Relaxed surfaces of Cu2CdSiSe2S2 (C2)

Miller indices refer to the conventional cell with roughly a = 12.0 Å, b = 5.6 Å, c = 5.6 Å, beta = 117.0°. A slab's termination, or an adsorbate's site, needn't be the most stable one. Unless it was free, the lattice is the bulk crystal's, which may come from another functional.

A (100) slab (3 Cd, 6 Cu, 6 S, 6 Se and 3 Si atoms), relaxed in r2SCAN:
24
Lattice="5.5883 0 0 0 5.6001 0 0 0 30.2329" pbc="T T F"
Cu 0.072 0.105 8.288
Se 4.305 1.891 8.319
S 1.389 4.052 8.496
Cd 2.81 0.217 9.783
Si 0.088 2.988 9.833
S 1.235 1.737 11.172
Se 4.366 4.229 11.26
Cu 5.555 0.372 12.482
Cu 2.754 2.844 12.465
Se 1.573 4.597 13.699
S 4.035 1.472 13.777
Si 2.865 0.253 15.116
Cd 5.544 3.053 15.116
Se 1.573 1.509 16.534
S 4.035 4.633 16.456
Cu 5.555 0.134 17.75
Cu 2.754 3.262 17.768
Se 4.366 1.876 18.973
S 1.235 4.368 19.06
Cd 2.81 0.289 20.45
Si 0.088 3.117 20.4
S 1.389 2.054 21.737
Cu 0.072 0.401 21.945
Se 4.305 4.214 21.914

A (100) slab (3 Cd, 6 Cu, 6 S, 6 Se and 3 Si atoms), relaxed in r2SCAN with the first 8 atoms held:
24
Lattice="5.5883 0 0 0 5.6001 0 0 0 29.0064" pbc="T T F"
Cu 5.578 0.373 12.479
Cu 2.784 2.848 12.472
Se 1.592 4.596 13.699
S 4.057 1.469 13.776
Si 2.886 0.253 15.116
Cd 5.563 3.053 15.116
Se 1.592 1.51 16.534
S 4.057 4.637 16.456
Cu 3.068 3.685 7.924
Cu 4.88 5.244 7.879
Se 4.502 1.946 8.128
S 1.195 4.416 8.62
Cd 3.003 0.311 9.768
Si 0.13 3.022 9.86
S 1.296 1.725 11.105
Se 4.39 4.202 11.296
Cu 0.006 0.112 17.832
Cu 2.815 3.246 17.847
Se 4.387 1.848 18.985
S 1.285 4.352 19.078
Si 0.132 3.085 20.461
Cd 2.83 0.292 20.598
S 1.288 1.916 21.73
Se 4.451 4.293 21.865

A (100) slab (3 Cd, 6 Cu, 6 S, 6 Se and 3 Si atoms), relaxed in r2SCAN with the first 8 atoms held:
24
Lattice="5.5883 0 0 0 5.6001 0 0 0 29.0064" pbc="T T F"
Cu 5.578 0.373 12.479
Cu 2.784 2.848 12.472
Se 1.592 4.596 13.699
S 4.057 1.469 13.776
Si 2.886 0.253 15.116
Cd 5.563 3.053 15.116
Se 1.592 1.51 16.534
S 4.057 4.637 16.456
Cu 3.008 3.487 7.997
Cu 4.752 5.126 7.997
Se 4.551 1.854 8.135
S 1.167 4.388 8.532
Cd 2.929 0.275 9.785
Si 0.114 3.021 9.834
S 1.289 1.738 11.102
Se 4.393 4.198 11.297
Cu 5.583 0.122 17.829
Cu 2.814 3.244 17.84
Se 4.378 1.848 18.984
S 1.28 4.351 19.064
Si 0.129 3.087 20.454
Cd 2.822 0.281 20.598
S 1.284 1.911 21.716
Se 4.459 4.299 21.861
